Relaxed surfaces of Cu2GaTe3 (Imm2)

Miller indices refer to the conventional cell with roughly a = 4.2 Å, b = 12.6 Å, c = 5.9 Å. A slab's termination, or an adsorbate's site, needn't be the most stable one. Unless it was free, the lattice is the bulk crystal's, which may come from another functional.

A (010) slab (4 Cu, 2 Ga and 6 Te atoms), relaxed in r2SCAN+rVV10:
12
Lattice="4.162 0 0 0 5.9359 0 0 0 24.9534" pbc="T T F"
Te 0 1.48 6.977
Cu 2.081 2.657 7.681
Ga 0 0.22 9.233
Te 2.081 4.498 9.363
Te 0 1.595 11.476
Cu 2.081 3.041 11.459
Cu 0 0.073 13.494
Te 2.081 4.563 13.477
Te 0 1.53 15.591
Ga 2.081 3.188 15.72
Cu 0 5.625 17.272
Te 2.081 4.448 17.976

A (011) slab (6 Cu, 3 Ga and 9 Te atoms), relaxed in r2SCAN+rVV10 with the first 8 atoms held:
18
Lattice="4.162 0 0 2.081 6.983 0 0 0 29.9965" pbc="T T F"
Cu 4.162 6.323 12.12
Te 2.081 1.865 12.503
Ga 4.162 2.565 13.994
Te 4.162 5.154 14.365
Cu 2.081 5.706 15.689
Te 4.162 1.196 16.223
Cu 2.081 1.863 17.493
Te 2.081 4.388 17.876
Te 4.162 6.181 7.261
Ga 4.162 0.074 8.567
Te 4.162 2.693 8.979
Cu 2.081 3.187 10.314
Te 2.081 5.675 10.867
Ga 4.162 4.933 19.426
Te 2.081 0.594 19.699
Cu 4.162 1.567 20.688
Cu 2.081 2.634 21.35
Te 4.162 3.919 21.87

A (112) slab (10 Cu, 5 Ga and 15 Te atoms), relaxed in r2SCAN+rVV10 with the first 10 atoms held:
30
Lattice="7.2865 0 0 -2.4913 9.0295 0 0 0 25.4435" pbc="T T F"
Cu -1.265 8.345 11.14
Te 2.46 1.521 11.193
Te 3.602 8.697 11.877
Ga 2.337 6.368 12.008
Cu 6.019 4.477 12.717
Te -0.144 6.741 12.746
Cu 2.415 2.522 13.514
Te 3.649 4.727 13.567
Te -0.004 2.873 14.25
Ga 6.017 0.544 14.381
Te 1.268 2.301 7.137
Te 4.612 0.596 7.676
Ga 7.129 0.335 7.912
Cu 1.175 7.581 8.644
Te -1.304 7.325 8.752
Cu 4.763 5.276 9.365
Te 2.3 5.523 9.504
Ga 1.128 3.121 9.584
Cu 4.783 1.122 10.172
Te 5.944 3.409 10.441
Te 3.522 0.886 15.068
Cu -0.168 7.625 15.122
Te 4.678 7.809 15.919
Cu 3.456 5.521 15.992
Te 1.098 6.082 16.743
Cu 1.611 0.338 16.799
Ga -0.104 3.77 16.755
Cu 3.195 2.203 17.185
Te 4.731 4.094 17.632
Te 1.051 2.097 18.447

A (130) slab (20 Cu, 10 Ga and 30 Te atoms), relaxed in r2SCAN+rVV10:
60
Lattice="5.9359 0 0 0 17.7684 0 0 0 29.0659" pbc="T T F"
Te 1.618 1.812 8.032
Te 4.683 4.692 8.484
Te 3.997 9.773 8.489
Te 1.253 12.889 8.498
Te 4.567 16.36 8.505
Te 1.782 7.863 8.613
Cu 3.58 2.587 9.311
Ga 0.351 0.191 9.543
Cu 2.866 0.12 9.843
Cu 5.574 11.41 9.788
Cu 0.038 2.855 9.899
Ga 3.116 6.067 10.044
Cu 3.018 11.649 9.967
Ga 0.031 14.631 9.981
Cu 5.853 8.898 10.082
Te 1.401 4.512 11.424
Te 4.415 1.472 11.531
Te 4.289 13.258 11.549
Te 1.512 16.321 11.474
Te 1.428 10.322 11.611
Te 4.521 7.504 11.726
Ga 2.992 3.172 13.036
Cu 0.065 5.955 13.039
Cu 5.925 17.718 12.987
Cu 2.977 8.942 13.101
Cu 2.956 14.833 13.054
Ga 0.027 11.909 13.155
Te 1.362 1.573 14.404
Te 1.535 7.402 14.491
Te 4.445 16.291 14.468
Te 4.503 4.627 14.574
Te 1.477 13.507 14.597
Te 4.33 10.456 14.662
Ga 2.995 0.12 15.911
Cu 0.009 3.087 15.965
Cu 3.033 6.074 16.027
Ga 0.024 8.857 16.03
Cu 5.924 14.964 16.012
Cu 2.957 12.079 16.079
Te 1.553 4.525 17.34
Te 4.396 1.707 17.455
Te 1.447 10.557 17.535
Te 1.322 16.539 17.516
Te 4.369 7.517 17.642
Te 4.479 13.476 17.591
Cu 2.885 3.131 18.984
Ga 0.148 5.962 19.021
Cu 0.05 0.38 19.099
Ga 2.999 15.167 19.085
Cu 3.006 9.173 19.167
Cu 5.834 11.909 19.223
Cu 2.606 0.619 19.278
Ga 3.318 11.838 19.523
Cu 0.612 9.442 19.754
Te 4.75 4.166 20.453
Te 1.029 2.256 20.577
Te 1.715 7.337 20.582
Te 1.599 13.437 20.561
Te 4.221 16.909 20.568
Te 4.586 10.217 21.034

A (100) slab (10 Cu, 5 Ga and 15 Te atoms), relaxed in r2SCAN+rVV10:
30
Lattice="5.9359 0 0 0 12.6417 0 0 0 22.5841" pbc="T T F"
Te 1.537 2.122 6.838
Te 1.537 10.52 6.838
Te 1.39 6.321 7.072
Ga 0.41 0 7.627
Cu 0.408 4.144 7.732
Cu 0.408 8.498 7.732
Cu 2.781 2.12 9.073
Ga 2.934 6.321 9.147
Cu 2.781 10.522 9.073
Te 4.279 0 9.212
Te 4.38 4.106 9.256
Te 4.38 8.535 9.256
Ga 5.922 0 11.292
Te 1.482 2.153 11.292
Cu 5.869 4.181 11.292
Te 1.339 6.321 11.292
Cu 5.869 8.461 11.292
Te 1.482 10.489 11.292
Te 4.38 4.106 13.328
Te 4.38 8.535 13.328
Te 4.279 0 13.372
Ga 2.934 6.321 13.437
Cu 2.781 2.12 13.511
Cu 2.781 10.522 13.511
Cu 0.408 4.144 14.852
Cu 0.408 8.498 14.852
Ga 0.41 0 14.957
Te 1.39 6.321 15.512
Te 1.537 2.122 15.746
Te 1.537 10.52 15.746

A (051) slab (10 Cu, 5 Ga and 15 Te atoms), relaxed in r2SCAN+rVV10 with the first 12 atoms held:
30
Lattice="4.162 0 0 2.081 16.1297 0 0 0 25.764" pbc="T T F"
Ga 4.162 5.552 10.905
Te 4.162 0.555 11.153
Cu 2.081 1.899 11.656
Te 4.162 13.191 11.782
Cu 2.081 14.485 12.403
Te 2.081 9.498 12.585
Ga 4.162 11.013 13.231
Te 4.162 6.016 13.479
Cu 2.081 7.36 13.982
Te 2.081 2.522 14.108
Cu 4.162 3.816 14.729
Te 2.081 14.959 14.911
Te 4.162 1.987 7.001
Te 4.162 14.566 7.878
Cu 2.081 2.865 8.072
Ga 2.081 16.043 8.589
Te 2.081 11.149 9.061
Te 4.162 7.616 9.342
Cu 4.162 12.484 9.362
Cu 2.081 8.869 10.103
Te 2.081 4.037 10.281
Cu 4.162 8.483 15.52
Ga 2.081 0.327 15.649
Cu 2.081 12.544 15.639
Te 4.162 11.136 15.831
Ga 2.081 4.927 16.16
Te 2.081 7.538 16.606
Te 4.162 4.102 17.594
Cu 4.162 1.655 17.918
Te 2.081 0.31 18.223

A (121) slab (10 Cu, 5 Ga and 15 Te atoms), relaxed in r2SCAN+rVV10 with the first 12 atoms held:
30
Lattice="7.2496 0 0 -1.2354 7.181 0 0 0 28.5129" pbc="T T F"
Cu 1.235 0.251 11.399
Te 4.882 7.07 12.205
Cu 4.86 2.078 12.384
Te 2.492 1.604 13.129
Ga 1.316 3.92 13.441
Te 6.022 3.56 14.108
Cu 4.86 5.815 14.398
Te 2.492 5.453 15.204
Cu 2.471 0.461 15.384
Te -1.133 7.168 16.129
Ga 6.177 2.302 16.441
Te 3.633 1.943 17.108
Te 0.319 5.013 6.999
Te 3.563 6.626 7.988
Ga -1.065 6.802 8.04
Cu 3.758 1.487 8.946
Te 1.281 1.623 9.232
Cu 0.009 3.884 9.213
Te 4.965 3.282 10.164
Ga 3.682 5.556 10.409
Te 1.155 5.179 11.125
Cu 2.58 4.234 17.405
Te 0.166 3.876 18.146
Cu 6.126 6.123 18.448
Te 3.682 5.736 19.072
Ga 3.664 0.894 19.571
Cu 5.453 4.167 19.89
Cu -0.236 2.227 20.033
Te 1.263 0.253 20.333
Te 4.914 2.268 21.401

A (132) slab (10 Cu, 5 Ga and 15 Te atoms), relaxed in r2SCAN+rVV10 with the first 6 atoms held:
30
Lattice="7.2865 0 0 0.0404 10.2237 0 0 0 22.766" pbc="T T F"
Te 6.134 5.987 11.323
Te 3.576 2.512 11.365
Ga 6.057 3.336 11.438
Cu 1.267 6.801 11.376
Te 1.312 9.327 11.444
Cu 3.682 10.209 11.361
Te 5.969 6.047 6.852
Te 1.074 9.414 7.026
Te 3.788 2.428 7.186
Cu 3.239 0.106 7.702
Cu 5.772 3.742 7.718
Ga 0.853 6.937 7.781
Cu 4.997 6.753 9.12
Te 0.108 2.637 9.245
Cu 2.603 3.345 9.163
Te 4.838 9.305 9.329
Ga 7.312 10.204 9.326
Te 2.568 5.906 9.364
Te 2.385 5.821 13.423
Te 5.005 9.351 13.375
Te 0.114 2.464 13.506
Cu 2.538 3.28 13.58
Ga 4.852 6.684 13.564
Cu 0.178 10.13 13.607
Ga 3.277 0.171 15.034
Cu 5.684 3.482 14.982
Cu 0.873 7.013 14.988
Te 6.088 5.848 15.67
Te 3.545 2.557 15.831
Te 1.161 9.326 15.817

A (010) slab (4 Cu, 2 Ga and 6 Te atoms), relaxed in r2SCAN:
12
Lattice="4.1847 0 0 0 5.9769 0 0 0 24.9808" pbc="T T F"
Te 0 1.503 6.995
Cu 2.092 2.685 7.671
Ga 0 0.211 9.24
Te 2.092 4.527 9.363
Te 0 1.602 11.485
Cu 2.092 3.057 11.47
Cu 0 0.069 13.511
Te 2.092 4.591 13.496
Te 0 1.538 15.618
Ga 2.092 3.199 15.741
Cu 0 5.673 17.31
Te 2.092 4.491 17.985

A (010) slab with H added as an adsorbate (8 Cu, 4 Ga, 1 H and 12 Te atoms), relaxed in r2SCAN with the first 12 atoms held:
25
Lattice="4.1847 5.9769 0 -4.1847 5.9769 0 0 0 24.9808" pbc="T T F"
Te 0 1.503 5.745
Te 0 7.48 5.745
Cu -2.092 8.662 6.421
Cu 2.092 8.662 6.421
Ga 0 0.211 7.99
Ga 0 6.187 7.99
Te -2.092 4.527 8.113
Te 2.092 4.527 8.113
Te 0 1.602 10.235
Cu -2.092 3.057 10.22
Cu 2.092 3.057 10.22
Te 0 7.579 10.235
Te 2.092 4.635 12.205
Cu 0.026 0.077 12.268
Te -2.092 4.563 12.286
Cu -0.026 6.054 12.268
Ga 2.092 3.155 14.331
Te 0.008 1.527 14.404
Te -0.008 7.504 14.404
Ga -2.092 3.208 14.545
Cu -3.938 5.694 16.098
Cu -0.247 5.694 16.098
Te 2.092 4.778 16.499
Te -2.092 4.273 16.929
H 2.092 3.488 17.568

A (010) slab with H added as an adsorbate (8 Cu, 4 Ga, 1 H and 12 Te atoms), relaxed in r2SCAN with the first 12 atoms held:
25
Lattice="4.1847 5.9769 0 -4.1847 5.9769 0 0 0 24.9808" pbc="T T F"
Te 0 1.503 5.745
Te 0 7.48 5.745
Cu -2.092 8.662 6.421
Cu 2.092 8.662 6.421
Ga 0 0.211 7.99
Ga 0 6.187 7.99
Te -2.092 4.527 8.113
Te 2.092 4.527 8.113
Te 0 1.602 10.235
Cu -2.092 3.057 10.22
Cu 2.092 3.057 10.22
Te 0 7.579 10.235
Te 2.098 4.627 12.219
Cu -0.024 6.02 12.23
Cu 0.028 0.074 12.271
Te -2.092 4.548 12.298
Te 0.004 7.544 14.304
Te 0.048 1.503 14.413
Ga 2.103 3.196 14.398
Ga -2.031 3.178 14.559
Cu -0.699 5.914 15.986
Cu 0.2 11.608 16.087
H 0.931 5.462 16.303
Te 2.273 4.418 16.739
Te -2.122 4.197 16.963

A (010) slab (8 Cu, 4 Ga and 12 Te atoms), relaxed in r2SCAN with the first 12 atoms held:
24
Lattice="4.1847 5.9769 0 -4.1847 5.9769 0 0 0 24.9808" pbc="T T F"
Te 0 1.503 5.745
Te 0 7.48 5.745
Cu -2.092 8.662 6.421
Cu 2.092 8.662 6.421
Ga 0 0.211 7.99
Ga 0 6.187 7.99
Te -2.092 4.527 8.113
Te 2.092 4.527 8.113
Te 0 1.602 10.235
Cu -2.092 3.057 10.22
Cu 2.092 3.057 10.22
Te 0 7.579 10.235
Te -2.092 4.594 12.244
Te 2.092 4.592 12.245
Cu -0.001 0.071 12.265
Cu 0.001 6.048 12.265
Te 0 1.545 14.369
Te 0 7.522 14.369
Ga -2.092 3.207 14.492
Ga 2.092 3.206 14.493
Cu -0.001 5.67 16.054
Cu 0.001 11.647 16.054
Te -2.092 4.496 16.741
Te 2.092 4.498 16.741

A (010) slab with CH3 added as an adsorbate (1 C, 8 Cu, 4 Ga, 3 H and 12 Te atoms), relaxed in r2SCAN with the first 12 atoms held:
28
Lattice="4.1847 5.9769 0 -4.1847 5.9769 0 0 0 24.9808" pbc="T T F"
Te 0 1.503 5.745
Te 0 7.48 5.745
Cu -2.092 8.662 6.421
Cu 2.092 8.662 6.421
Ga 0 0.211 7.99
Ga 0 6.187 7.99
Te -2.092 4.527 8.113
Te 2.092 4.527 8.113
Te 0 1.602 10.235
Cu -2.092 3.057 10.22
Cu 2.092 3.057 10.22
Te 0 7.579 10.235
Te 2.093 4.636 12.203
Cu 0.027 0.079 12.272
Te -2.092 4.564 12.287
Cu -0.026 6.055 12.27
Ga 2.096 3.179 14.341
Te 0.016 1.531 14.413
Te -0.013 7.506 14.41
Ga -2.093 3.201 14.542
Cu -3.969 5.686 16.103
Cu -0.214 5.687 16.105
Te 2.093 4.747 16.519
Te -2.093 4.292 16.919
H -1.21 8.478 17.725
H 1.182 2.548 17.8
C 2.101 3.112 17.935
H 2.155 3.54 18.931
